Relaxed structures from a DFT study of Si on Ga's site next to Zn on Ga's site in InGaZnO4 (P2/m)

They can include metastable forms and reference structures, such as a clean host or a free molecule. Learned potentials proposed many of the starting structures, and made any amorphous part.

A periodic cell (Ga22In24O96SiZn25, charge +1, net moment 1 μB), relaxed in HSE06:
168
Lattice="-9.4983 3.2922 -8.6329 -2.0037 -9.8765 8.6329 -7.7547 6.5843 8.6329" pbc="T T T"
O -11.414 4.92 -5.364
O -8.623 3.289 -5.31
In -7.627 1.641 -4.318
In -10.483 -0.038 -4.214
In -10.478 3.317 -4.224
O -6.647 -0.006 -3.321
O -12.399 3.267 -3.287
O -9.547 -1.691 -3.167
O -9.55 1.639 -3.167
Zn -12.444 -0.018 -1.291
Zn -6.662 -0.027 -1.327
Zn -12.451 3.293 -1.296
Zn -6.678 3.287 -1.314
Zn -12.454 6.595 -1.305
Ga -9.547 -1.665 -1.221
Ga -9.538 1.635 -1.212
Ga -3.784 1.616 -1.174
Ga -9.54 4.948 -1.211
Ga -15.33 8.228 -1.244
O -10.46 -0.017 -1.052
O -10.489 -3.309 -0.985
O -4.677 -0.094 -1.019
O -10.457 3.29 -1.04
O -7.704 -1.663 -0.931
O -13.474 1.635 -0.941
O -7.685 1.623 -0.925
O -13.487 4.944 -0.921
O -9.52 -1.639 0.929
O -9.525 1.631 0.91
O -3.9 1.623 0.851
O -9.539 4.944 0.912
O -15.334 4.959 0.923
O -15.295 8.216 0.941
O -9.545 -4.982 0.957
O -12.541 0.034 1.026
O -6.751 -0.03 1.037
O -12.554 3.304 1.028
O -6.785 3.289 1.034
O -12.55 6.594 1.031
O -6.766 -3.299 1.054
O -12.511 -3.213 1.13
O -1.099 -0.367 1.116
Ga -7.676 -1.652 1.248
O -3.522 -1.67 1.153
Ga -7.668 1.626 1.218
Ga -13.466 1.669 1.236
Ga -13.481 4.954 1.214
Zn -10.595 -6.634 1.331
Ga -7.691 -4.947 1.255
Zn -10.466 -3.301 1.333
Zn -4.774 -3.268 1.315
Ga -13.504 -1.55 1.277
Zn -10.556 -0.001 1.327
Zn -4.767 -0.043 1.323
Zn -10.555 3.289 1.284
Zn -16.34 6.606 1.332
Si -1.938 -1.7 1.555
O -7.691 -4.947 3.202
O -13.446 -1.651 3.192
O -7.706 -1.65 3.194
O -1.925 -1.678 3.228
O -13.462 1.627 3.181
O -7.686 1.623 3.16
O -13.487 4.941 3.152
O -7.689 4.939 3.16
O -13.456 8.247 3.19
O -10.626 -3.293 3.299
O -4.848 -3.273 3.314
O -10.62 -0.009 3.308
O -4.836 -0.018 3.322
O -16.348 3.283 3.314
O -10.602 3.277 3.262
O -4.832 3.289 3.312
O -16.388 6.576 3.322
O -10.607 6.591 3.278
In -12.516 3.278 4.232
In -9.622 -4.944 4.309
In -3.88 -4.934 4.288
In -6.757 -3.297 4.315
In -15.39 -1.65 4.34
In -9.63 -1.644 4.322
In -12.5 0.006 4.349
In -6.755 0.003 4.31
In -15.384 1.641 4.336
In -9.626 1.642 4.27
In -3.865 1.64 4.324
In -6.743 3.286 4.272
In -15.374 4.929 4.316
In -9.623 4.935 4.265
In -12.516 6.595 4.261
In -6.745 -6.595 4.375
In -12.507 -3.298 4.364
In -3.913 -1.652 4.386
O -8.643 3.275 5.246
O -8.662 -6.59 5.325
O -2.898 -6.581 5.29
O -14.412 -3.287 5.342
O -8.663 -3.293 5.315
O -2.911 -3.305 5.347
O -14.402 -0.005 5.331
O -8.663 0.015 5.317
O -14.383 3.282 5.318
O -11.6 4.921 5.309
O -11.553 -1.645 5.449
O -11.543 1.675 5.448
O -5.807 1.653 5.439
O -5.794 -8.266 5.475
O -11.52 -4.922 5.48
O -5.774 -4.927 5.452
O -5.832 -1.645 5.45
O -17.322 1.64 5.454
Zn -2.938 -6.629 7.23
Zn -8.711 3.318 7.213
Ga -11.532 4.92 7.189
Zn -8.691 -3.283 7.309
Zn -14.451 0.006 7.326
Zn -8.703 0.029 7.305
Zn -14.434 3.287 7.306
Zn -8.722 6.543 7.263
Ga -5.799 -4.95 7.399
Ga -11.555 -1.63 7.401
Ga -5.822 -1.643 7.397
Ga -17.323 1.627 7.395
Ga -11.546 1.671 7.392
Ga -5.833 1.656 7.384
O -6.7 -6.584 7.548
O -9.743 4.918 7.457
O -12.469 -3.279 7.594
O -6.708 -3.3 7.584
O -18.257 -0.006 7.627
O -12.459 0.026 7.573
O -6.729 0.005 7.589
O -6.767 3.297 7.62
O -3.906 -8.25 7.74
O -9.695 -4.935 7.717
O -15.491 -1.636 7.698
O -9.707 -1.624 7.703
O -15.48 1.656 7.711
O -12.438 3.34 7.65
O -3.933 -5.007 7.774
O -9.697 1.698 7.763
O -11.548 -1.628 9.547
O -5.82 -4.924 9.564
O -5.808 -1.637 9.557
O -11.563 1.646 9.578
O -8.797 -3.272 9.667
O -14.542 -0.003 9.657
O -8.803 0.037 9.689
O -8.932 3.461 9.782
Zn -4.01 -8.405 9.917
Ga -9.692 -4.935 9.852
Zn -12.567 -3.283 9.928
Ga -15.46 -1.64 9.874
Ga -9.705 -1.625 9.863
Ga -9.731 1.674 9.88
Zn -6.812 -6.602 9.956
Zn -6.836 -3.276 9.963
Zn -12.576 0 9.967
Zn -6.825 0.01 9.956
O -9.705 -1.636 11.806
O -9.694 1.672 11.825
O -6.851 -3.294 11.953
O -12.624 -0.004 11.954
In -8.76 -3.294 12.928
In -11.642 -1.655 12.932
In -8.754 -0.013 12.918
O -10.654 -3.289 13.906
O -7.83 -4.943 14.078

A periodic cell (Ga22In24O96SiZn25), relaxed in HSE06:
168
Lattice="-9.4983 3.2922 -8.6329 -2.0037 -9.8765 8.6329 -7.7547 6.5843 8.6329" pbc="T T T"
O -11.427 4.908 -5.355
O -8.625 3.295 -5.318
In -7.632 1.648 -4.33
In -10.482 -0.029 -4.235
In -10.483 3.325 -4.233
O -6.652 -0.002 -3.333
O -12.405 3.263 -3.283
O -9.533 -1.666 -3.18
O -9.551 1.647 -3.176
Zn -12.445 -0.007 -1.303
Zn -6.665 -0.024 -1.337
Zn -12.451 3.293 -1.297
Zn -6.678 3.289 -1.322
Zn -12.45 6.596 -1.317
Ga -15.328 8.233 -1.251
Ga -9.542 -1.665 -1.223
Ga -9.538 1.634 -1.22
Ga -3.793 1.614 -1.184
Ga -9.543 4.951 -1.218
O -10.448 -3.303 -1.06
O -10.455 -0.013 -1.062
O -4.689 -0.098 -1.024
O -10.456 3.29 -1.037
O -7.697 -1.657 -0.936
O -13.476 1.644 -0.933
O -7.686 1.626 -0.932
O -13.485 4.946 -0.918
O -3.884 1.63 0.842
O -9.561 -4.962 0.942
O -9.525 -1.651 0.922
O -9.524 1.625 0.911
O -9.54 4.944 0.917
O -15.336 4.958 0.921
O -15.299 8.226 0.931
O -12.496 -3.231 0.991
O -12.54 0.004 1.026
O -6.751 -0.029 1.039
O -12.555 3.293 1.03
O -6.784 3.288 1.032
O -12.551 6.592 1.036
O -6.766 -3.294 1.055
O -3.525 -1.666 1.146
O -1.102 -0.346 1.095
Ga -7.709 -4.938 1.243
Ga -13.438 -1.657 1.25
Ga -7.686 -1.652 1.245
Ga -13.46 1.64 1.228
Ga -7.667 1.624 1.218
Ga -13.479 4.947 1.21
Zn -10.606 -6.615 1.32
Zn -10.572 -3.294 1.329
Zn -4.774 -3.267 1.322
Zn -10.562 -0.016 1.32
Zn -4.754 -0.028 1.316
Zn -10.556 3.283 1.28
Zn -16.342 6.613 1.317
Si -1.935 -1.678 1.538
O -13.488 4.938 3.147
O -7.703 -4.945 3.188
O -1.921 -1.662 3.212
O -13.452 -1.64 3.203
O -7.705 -1.644 3.193
O -13.46 1.626 3.177
O -7.685 1.623 3.161
O -7.687 4.933 3.156
O -13.465 8.248 3.177
O -10.599 -3.289 3.322
O -4.843 -3.281 3.316
O -10.615 -0.008 3.308
O -4.839 -0.017 3.318
O -16.362 3.285 3.32
O -10.602 3.277 3.261
O -4.834 3.284 3.306
O -16.386 6.583 3.305
O -10.601 6.601 3.284
In -12.518 3.275 4.229
In -12.519 6.598 4.249
In -9.625 -4.935 4.308
In -3.88 -4.94 4.34
In -12.507 -3.295 4.312
In -6.76 -3.296 4.3
In -15.377 -1.65 4.323
In -9.63 -1.647 4.329
In -12.504 -0.002 4.339
In -6.754 0.002 4.312
In -15.386 1.639 4.325
In -9.627 1.639 4.269
In -3.858 1.639 4.317
In -6.739 3.285 4.269
In -15.378 4.931 4.308
In -9.622 4.936 4.259
In -6.755 -6.591 4.355
In -3.913 -1.649 4.373
O -8.64 3.272 5.241
O -8.671 -6.587 5.317
O -2.9 -6.578 5.34
O -14.408 -3.286 5.339
O -8.65 -3.291 5.324
O -2.898 -3.28 5.328
O -14.406 0.003 5.332
O -8.66 0.015 5.321
O -14.385 3.284 5.313
O -11.604 4.921 5.304
O -5.815 -4.921 5.428
O -17.306 1.623 5.444
O -11.544 1.673 5.446
O -5.805 1.651 5.441
O -5.83 -8.266 5.455
O -11.526 -4.919 5.48
O -11.556 -1.645 5.451
O -5.829 -1.646 5.451
Zn -8.712 3.311 7.208
Ga -11.536 4.92 7.186
Zn -8.694 -3.278 7.31
Zn -14.448 0.008 7.322
Zn -8.704 0.026 7.313
Zn -14.436 3.289 7.302
Zn -8.726 6.533 7.268
Zn -2.956 -6.607 7.38
Ga -5.808 -4.939 7.382
Ga -11.556 -1.629 7.398
Ga -5.822 -1.645 7.4
Ga -17.321 1.634 7.394
Ga -11.547 1.67 7.393
Ga -5.832 1.654 7.384
O -6.709 -6.58 7.535
O -9.749 4.903 7.453
O -3.941 -8.29 7.649
O -12.469 -3.277 7.608
O -6.721 -3.292 7.599
O -18.253 -0.006 7.613
O -12.459 0.027 7.575
O -6.729 0.005 7.587
O -12.441 3.338 7.645
O -6.765 3.298 7.618
O -9.698 -4.933 7.719
O -3.975 -4.929 7.659
O -15.488 -1.637 7.7
O -9.71 -1.625 7.704
O -15.474 1.656 7.714
O -9.697 1.696 7.761
O -5.786 -4.943 9.559
O -11.546 -1.622 9.551
O -5.807 -1.637 9.561
O -11.563 1.647 9.572
O -8.794 -3.271 9.676
O -14.543 0.003 9.66
O -8.805 0.039 9.684
Ga -9.691 -4.935 9.848
O -8.935 3.469 9.779
Zn -3.956 -8.267 9.887
Zn -6.799 -6.599 9.944
Zn -12.564 -3.277 9.934
Zn -6.81 -3.302 9.948
Ga -15.463 -1.637 9.863
Ga -9.704 -1.624 9.882
Ga -9.734 1.677 9.894
Zn -12.576 0.003 9.984
Zn -6.827 0.005 9.965
O -9.707 -1.629 11.821
O -9.698 1.668 11.832
O -6.85 -3.3 11.941
O -12.615 -0.003 11.967
In -8.755 -3.296 12.919
In -11.642 -1.645 12.986
In -8.764 -0.011 12.967
O -10.645 -3.309 13.901
O -7.822 -4.948 14.072

A periodic cell (Ga22In24O96SiZn25, charge +1, net moment 1 μB), relaxed in DD-r2SCAN (24.7% exact exchange):
168
Lattice="-9.4467 3.2725 -8.5453 -1.9887 -9.8174 8.5453 -7.7065 6.545 8.5453" pbc="T T T"
O -8.576 3.268 -5.257
O -11.348 4.889 -5.308
In -7.584 1.63 -4.273
In -10.424 -0.039 -4.164
In -10.419 3.295 -4.176
O -6.61 -0.006 -3.279
O -12.329 3.247 -3.246
O -9.494 -1.686 -3.127
O -9.496 1.628 -3.128
Zn -12.373 -0.022 -1.266
Zn -6.623 -0.027 -1.301
Zn -12.376 3.272 -1.271
Zn -6.637 3.266 -1.288
Zn -12.38 6.553 -1.278
Ga -9.495 -1.657 -1.197
Ga -9.484 1.624 -1.191
Ga -3.762 1.607 -1.154
Ga -9.486 4.916 -1.189
Ga -15.243 8.177 -1.218
O -10.434 -3.29 -0.962
O -4.65 -0.093 -0.998
O -10.4 -0.018 -1.036
O -10.396 3.268 -1.023
O -7.662 -1.653 -0.918
O -13.397 1.624 -0.928
O -7.643 1.613 -0.912
O -13.409 4.912 -0.908
O -9.463 -1.628 0.926
O -9.468 1.62 0.909
O -3.877 1.612 0.852
O -15.242 4.927 0.92
O -9.481 4.912 0.91
O -15.205 8.165 0.939
O -9.485 -4.954 0.953
O -6.728 -3.28 1.044
O -12.468 0.034 1.019
O -6.712 -0.031 1.027
O -12.48 3.283 1.023
O -6.745 3.269 1.027
O -12.477 6.552 1.024
O -12.438 -3.199 1.14
O -3.5 -1.661 1.131
O -1.089 -0.366 1.096
Ga -7.642 -4.919 1.241
Ga -7.629 -1.643 1.234
Ga -7.621 1.615 1.206
Ga -13.385 1.658 1.225
Ga -13.4 4.922 1.203
Zn -10.536 -6.592 1.312
Zn -10.398 -3.283 1.319
Zn -4.749 -3.246 1.295
Ga -13.428 -1.538 1.264
Zn -10.497 -0.001 1.312
Zn -4.741 -0.048 1.304
Zn -1.992 1.456 1.27
Zn -10.495 3.268 1.271
Zn -16.249 6.563 1.313
Si -1.924 -1.692 1.533
O -7.639 1.612 3.131
O -13.407 4.91 3.124
O -7.644 4.909 3.134
O -7.643 -4.92 3.172
O -1.913 -1.669 3.196
O -13.366 -1.643 3.163
O -7.66 -1.642 3.163
O -13.383 1.614 3.153
O -10.538 3.257 3.234
O -10.544 6.547 3.248
O -13.375 8.197 3.16
O -10.562 -3.274 3.27
O -4.818 -3.251 3.277
O -10.557 -0.011 3.277
O -4.805 -0.022 3.288
O -16.249 3.261 3.281
O -4.803 3.269 3.281
O -16.293 6.535 3.288
In -3.856 -4.905 4.238
In -9.568 1.63 4.233
In -12.442 3.258 4.194
In -6.702 3.265 4.235
In -9.566 4.904 4.237
In -12.441 6.554 4.225
In -6.704 -6.556 4.337
In -9.565 -4.915 4.27
In -12.431 -3.28 4.329
In -6.715 -3.279 4.276
In -15.298 -1.641 4.304
In -9.572 -1.636 4.284
In -3.887 -1.644 4.348
In -12.426 0.004 4.311
In -6.713 0.001 4.271
In -15.293 1.63 4.3
In -3.84 1.628 4.282
In -15.283 4.898 4.279
O -2.878 -6.54 5.233
O -8.589 3.252 5.204
O -8.61 -6.552 5.279
O -14.327 -3.27 5.297
O -8.608 -3.275 5.27
O -2.893 -3.289 5.299
O -14.316 -0.006 5.288
O -8.609 0.013 5.272
O -14.297 3.262 5.274
O -11.534 4.89 5.267
O -5.757 -8.219 5.428
O -11.451 -4.895 5.432
O -5.734 -4.898 5.403
O -11.484 -1.635 5.403
O -5.796 -1.636 5.402
O -17.222 1.632 5.407
O -5.771 1.64 5.392
O -11.474 1.664 5.402
Ga -11.464 4.889 7.135
Zn -2.919 -6.59 7.153
Zn -8.634 -3.266 7.247
Zn -8.647 0.027 7.243
Zn -14.346 3.266 7.246
Zn -8.655 3.296 7.157
Zn -8.667 6.504 7.21
Ga -5.761 -4.921 7.333
Ga -11.486 -1.623 7.338
Ga -5.786 -1.636 7.333
Zn -14.363 0.004 7.266
Ga -17.223 1.617 7.332
Ga -5.796 1.644 7.319
Ga -11.478 1.659 7.329
O -9.684 4.887 7.38
O -6.657 -6.546 7.477
O -12.393 -3.262 7.525
O -6.663 -3.283 7.515
O -12.383 0.025 7.508
O -6.686 0.003 7.521
O -9.636 -4.907 7.642
O -15.4 -1.629 7.625
O -9.648 -1.617 7.629
O -18.147 -0.007 7.56
O -15.39 1.646 7.635
O -12.364 3.318 7.585
O -6.723 3.275 7.553
O -3.88 -8.195 7.67
O -3.907 -4.983 7.708
O -9.639 1.685 7.688
O -5.784 -4.895 9.474
O -11.476 -1.622 9.457
O -5.767 -1.631 9.466
O -11.489 1.635 9.489
O -8.742 -3.256 9.571
O -14.454 -0.005 9.559
O -8.747 0.034 9.593
O -8.874 3.438 9.675
Ga -9.63 -4.907 9.755
Zn -12.492 -3.267 9.827
Ga -15.365 -1.632 9.774
Ga -9.642 -1.618 9.761
Ga -9.666 1.662 9.776
Zn -6.77 -6.563 9.854
Zn -6.795 -3.257 9.862
Zn -12.5 -0.002 9.859
Zn -6.781 0.007 9.851
O -9.642 -1.63 11.686
O -9.629 1.665 11.703
O -6.807 -3.275 11.836
O -12.549 -0.006 11.831
In -8.704 -3.276 12.805
In -11.569 -1.647 12.801
In -8.696 -0.014 12.785
O -10.587 -3.267 13.778
O -7.78 -4.915 13.946

A periodic cell (Ga22In24O96SiZn25), relaxed in DD-r2SCAN (24.7% exact exchange):
168
Lattice="-9.4467 3.2725 -8.5453 -1.9887 -9.8174 8.5453 -7.7065 6.545 8.5453" pbc="T T T"
O -8.578 3.274 -5.263
O -11.361 4.875 -5.3
In -7.589 1.637 -4.282
In -10.422 -0.03 -4.184
In -10.424 3.303 -4.183
O -6.615 -0.002 -3.288
O -12.334 3.243 -3.24
O -9.478 -1.657 -3.137
O -9.496 1.636 -3.135
Zn -12.37 -0.007 -1.274
Zn -6.625 -0.024 -1.308
Zn -12.376 3.273 -1.269
Zn -6.639 3.269 -1.294
Zn -12.374 6.554 -1.29
Ga -9.488 -1.656 -1.198
Ga -9.484 1.624 -1.196
Ga -3.773 1.604 -1.161
Ga -9.489 4.921 -1.195
Ga -15.239 8.182 -1.223
O -10.386 -3.285 -1.038
O -4.662 -0.098 -0.999
O -10.394 -0.013 -1.041
O -10.394 3.269 -1.019
O -7.653 -1.648 -0.92
O -13.399 1.635 -0.919
O -7.643 1.616 -0.916
O -13.406 4.916 -0.903
O -3.859 1.619 0.846
O -9.501 -4.933 0.941
O -9.469 -1.641 0.921
O -9.467 1.616 0.912
O -15.243 4.925 0.921
O -9.482 4.913 0.917
O -15.208 8.175 0.931
O -6.727 -3.275 1.049
O -12.422 -3.212 0.987
O -12.467 0.003 1.019
O -6.712 -0.029 1.032
O -12.48 3.272 1.026
O -6.744 3.268 1.027
O -12.476 6.551 1.032
O -3.503 -1.657 1.127
O -1.093 -0.344 1.077
Ga -7.66 -4.91 1.232
Ga -13.359 -1.647 1.238
Ga -7.639 -1.642 1.233
Ga -13.379 1.629 1.219
Ga -7.62 1.614 1.208
Ga -13.398 4.916 1.201
Zn -10.544 -6.574 1.304
Zn -10.509 -3.276 1.314
Zn -4.748 -3.247 1.305
Zn -10.502 -0.016 1.306
Zn -4.728 -0.032 1.3
Zn -10.495 3.263 1.27
Zn -16.25 6.57 1.3
Si -1.922 -1.669 1.518
O -7.638 1.612 3.134
O -13.407 4.907 3.122
O -7.642 4.903 3.132
O -13.384 8.198 3.15
O -7.654 -4.918 3.16
O -1.909 -1.653 3.183
O -13.372 -1.63 3.174
O -7.658 -1.635 3.165
O -13.379 1.615 3.151
O -10.538 3.258 3.236
O -10.534 -3.269 3.291
O -4.811 -3.261 3.284
O -10.552 -0.009 3.279
O -4.809 -0.021 3.286
O -16.265 3.263 3.291
O -4.804 3.265 3.277
O -16.29 6.542 3.273
O -10.536 6.56 3.259
In -9.568 1.628 4.233
In -12.442 3.255 4.196
In -6.697 3.264 4.233
In -9.565 4.905 4.234
In -12.444 6.556 4.215
In -6.714 -6.553 4.32
In -9.567 -4.907 4.27
In -3.855 -4.911 4.302
In -12.432 -3.276 4.271
In -6.718 -3.277 4.262
In -15.286 -1.641 4.287
In -9.572 -1.638 4.293
In -3.887 -1.641 4.337
In -12.429 -0.003 4.303
In -6.712 0.001 4.275
In -15.294 1.628 4.289
In -3.834 1.628 4.276
In -15.287 4.901 4.272
O -8.586 3.248 5.202
O -8.62 -6.549 5.273
O -2.879 -6.537 5.298
O -14.321 -3.269 5.293
O -8.597 -3.273 5.279
O -2.878 -3.261 5.285
O -14.32 0.001 5.29
O -8.607 0.014 5.278
O -14.299 3.263 5.271
O -11.537 4.891 5.266
O -5.796 -8.219 5.412
O -11.457 -4.889 5.432
O -5.778 -4.892 5.383
O -11.487 -1.637 5.405
O -5.794 -1.637 5.406
O -17.204 1.612 5.4
O -5.768 1.64 5.395
O -11.474 1.663 5.403
Ga -11.468 4.889 7.136
Zn -14.346 3.268 7.244
Zn -8.654 3.288 7.155
Zn -8.669 6.491 7.218
Zn -2.933 -6.568 7.318
Ga -5.772 -4.91 7.321
Zn -8.639 -3.26 7.25
Ga -11.487 -1.622 7.335
Ga -5.787 -1.637 7.337
Zn -14.358 0.005 7.265
Zn -8.649 0.024 7.254
Ga -17.218 1.623 7.333
Ga -5.794 1.642 7.321
Ga -11.478 1.658 7.333
O -9.689 4.869 7.38
O -6.667 -6.542 7.47
O -12.393 -3.26 7.54
O -6.679 -3.273 7.533
O -18.141 -0.007 7.549
O -12.382 0.024 7.509
O -6.686 0.004 7.522
O -3.917 -8.241 7.577
O -9.64 -4.905 7.646
O -3.95 -4.9 7.589
O -15.394 -1.63 7.629
O -9.651 -1.617 7.632
O -15.381 1.644 7.642
O -12.366 3.315 7.582
O -6.72 3.275 7.553
O -9.639 1.683 7.69
O -5.747 -4.914 9.469
O -11.473 -1.615 9.463
O -5.767 -1.629 9.473
O -11.49 1.636 9.486
O -8.74 -3.253 9.584
O -14.454 0.001 9.566
O -8.749 0.036 9.591
O -8.878 3.446 9.677
Zn -3.924 -8.22 9.785
Zn -6.757 -6.559 9.843
Ga -9.629 -4.907 9.754
Zn -12.488 -3.26 9.837
Zn -6.769 -3.283 9.848
Ga -15.366 -1.629 9.765
Ga -9.642 -1.616 9.785
Ga -9.669 1.665 9.794
Zn -12.499 0.001 9.883
Zn -6.783 0.003 9.864
O -9.646 -1.62 11.708
O -9.634 1.659 11.716
O -6.805 -3.281 11.824
O -12.536 -0.005 11.852
In -8.699 -3.278 12.797
In -8.707 -0.012 12.844
In -11.567 -1.637 12.867
O -10.575 -3.289 13.777
O -7.771 -4.92 13.942

A periodic cell (Ga22In24O96SiZn25), relaxed in r2SCAN:
168
Lattice="-9.5138 3.2959 -8.5977 -2.0024 -9.8877 8.5977 -7.7605 6.5918 8.5977" pbc="T T T"
O -8.64 3.298 -5.303
O -11.442 4.91 -5.34
In -7.643 1.649 -4.309
In -10.496 -0.03 -4.209
In -10.498 3.327 -4.208
O -6.661 -0.001 -3.301
O -12.422 3.267 -3.252
O -9.544 -1.67 -3.154
O -9.561 1.648 -3.151
Zn -12.458 -0.008 -1.278
Zn -6.67 -0.025 -1.313
Zn -12.464 3.296 -1.273
Zn -6.685 3.292 -1.298
Zn -12.463 6.601 -1.294
Ga -9.556 -1.667 -1.202
Ga -9.551 1.635 -1.2
Ga -3.798 1.615 -1.167
Ga -9.557 4.956 -1.199
Ga -15.35 8.241 -1.225
O -10.467 -3.308 -1.04
O -4.697 -0.1 -0.996
O -10.473 -0.013 -1.043
O -10.472 3.292 -1.02
O -7.705 -1.659 -0.923
O -13.491 1.645 -0.922
O -7.693 1.627 -0.92
O -13.499 4.951 -0.907
O -9.572 -4.968 0.943
O -9.539 -1.654 0.925
O -9.536 1.626 0.916
O -3.885 1.631 0.854
O -9.551 4.948 0.921
O -15.354 4.96 0.924
O -15.32 8.235 0.934
O -6.768 -3.298 1.049
O -12.508 -3.24 0.99
O -12.549 0.002 1.02
O -6.752 -0.03 1.032
O -12.563 3.295 1.027
O -6.785 3.291 1.027
O -12.56 6.598 1.033
O -3.526 -1.668 1.129
O -1.101 -0.346 1.08
Ga -7.713 -4.944 1.235
Ga -13.452 -1.661 1.241
Ga -7.692 -1.654 1.236
Ga -13.473 1.64 1.223
Ga -7.671 1.625 1.212
Ga -13.492 4.951 1.205
Zn -10.623 -6.619 1.308
Zn -10.585 -3.299 1.319
Zn -4.779 -3.267 1.309
Zn -10.575 -0.016 1.312
Zn -4.758 -0.034 1.305
Zn -10.568 3.286 1.275
Zn -16.366 6.617 1.305
Si -1.935 -1.68 1.527
O -7.692 1.623 3.15
O -13.503 4.942 3.137
O -7.696 4.938 3.148
O -7.708 -4.954 3.176
O -1.923 -1.663 3.203
O -13.467 -1.641 3.191
O -7.713 -1.646 3.181
O -13.475 1.625 3.168
O -10.612 3.281 3.248
O -13.479 8.258 3.165
O -10.608 -3.293 3.304
O -4.844 -3.284 3.296
O -10.626 -0.009 3.293
O -4.842 -0.021 3.299
O -16.379 3.286 3.305
O -4.837 3.289 3.291
O -16.405 6.588 3.286
O -10.61 6.607 3.271
In -12.53 3.278 4.222
In -12.532 6.603 4.238
In -6.761 -6.599 4.347
In -9.635 -4.942 4.296
In -3.882 -4.946 4.327
In -12.52 -3.3 4.297
In -6.765 -3.3 4.287
In -15.394 -1.653 4.315
In -9.639 -1.65 4.319
In -12.517 -0.003 4.331
In -6.759 0.001 4.302
In -15.402 1.64 4.316
In -9.636 1.639 4.259
In -3.861 1.639 4.303
In -6.744 3.287 4.259
In -15.395 4.936 4.299
In -9.633 4.94 4.26
In -3.913 -1.652 4.364
O -8.646 3.271 5.239
O -8.681 -6.596 5.312
O -2.901 -6.585 5.338
O -14.422 -3.293 5.332
O -8.657 -3.297 5.318
O -2.899 -3.286 5.325
O -14.421 0.001 5.331
O -8.668 0.014 5.318
O -14.399 3.287 5.311
O -11.619 4.926 5.3
O -5.834 -8.279 5.449
O -5.817 -4.926 5.419
O -11.567 -1.649 5.442
O -5.834 -1.65 5.442
O -17.325 1.623 5.437
O -11.554 1.676 5.44
O -5.808 1.652 5.432
O -11.537 -4.923 5.468
Zn -8.716 3.313 7.199
Ga -11.547 4.924 7.184
Zn -8.7 -3.283 7.298
Zn -14.46 0.006 7.313
Zn -8.71 0.025 7.301
Zn -14.447 3.292 7.292
Zn -8.732 6.537 7.264
Zn -2.955 -6.617 7.364
Ga -5.813 -4.945 7.37
Ga -11.569 -1.633 7.384
Ga -5.829 -1.649 7.386
Ga -17.342 1.635 7.383
Ga -11.56 1.67 7.383
Ga -5.837 1.654 7.371
O -9.753 4.905 7.422
O -6.717 -6.59 7.519
O -3.94 -8.301 7.632
O -3.974 -4.936 7.64
O -12.486 -3.283 7.593
O -6.731 -3.297 7.584
O -18.279 -0.006 7.603
O -12.474 0.025 7.561
O -6.738 0.003 7.573
O -12.457 3.342 7.637
O -6.777 3.299 7.608
O -9.704 -4.94 7.694
O -15.501 -1.641 7.678
O -9.716 -1.628 7.682
O -15.487 1.657 7.692
O -9.702 1.698 7.74
O -5.791 -4.95 9.525
O -11.556 -1.626 9.519
O -5.81 -1.641 9.529
O -11.573 1.648 9.54
O -8.796 -3.276 9.638
O -14.55 0.001 9.618
O -8.805 0.037 9.644
O -8.938 3.475 9.733
Zn -3.95 -8.28 9.845
Ga -9.695 -4.942 9.81
Ga -15.474 -1.64 9.82
Ga -9.708 -1.627 9.84
Zn -6.803 -6.608 9.901
Zn -12.575 -3.284 9.893
Zn -6.815 -3.307 9.905
Zn -12.586 0.001 9.94
Zn -6.83 0.002 9.922
Ga -9.735 1.678 9.851
O -9.714 -1.631 11.775
O -9.702 1.67 11.785
O -6.852 -3.305 11.891
O -12.624 -0.005 11.916
In -8.76 -3.301 12.875
In -11.648 -1.649 12.942
In -8.768 -0.012 12.923
O -10.649 -3.312 13.867
O -7.826 -4.956 14.032
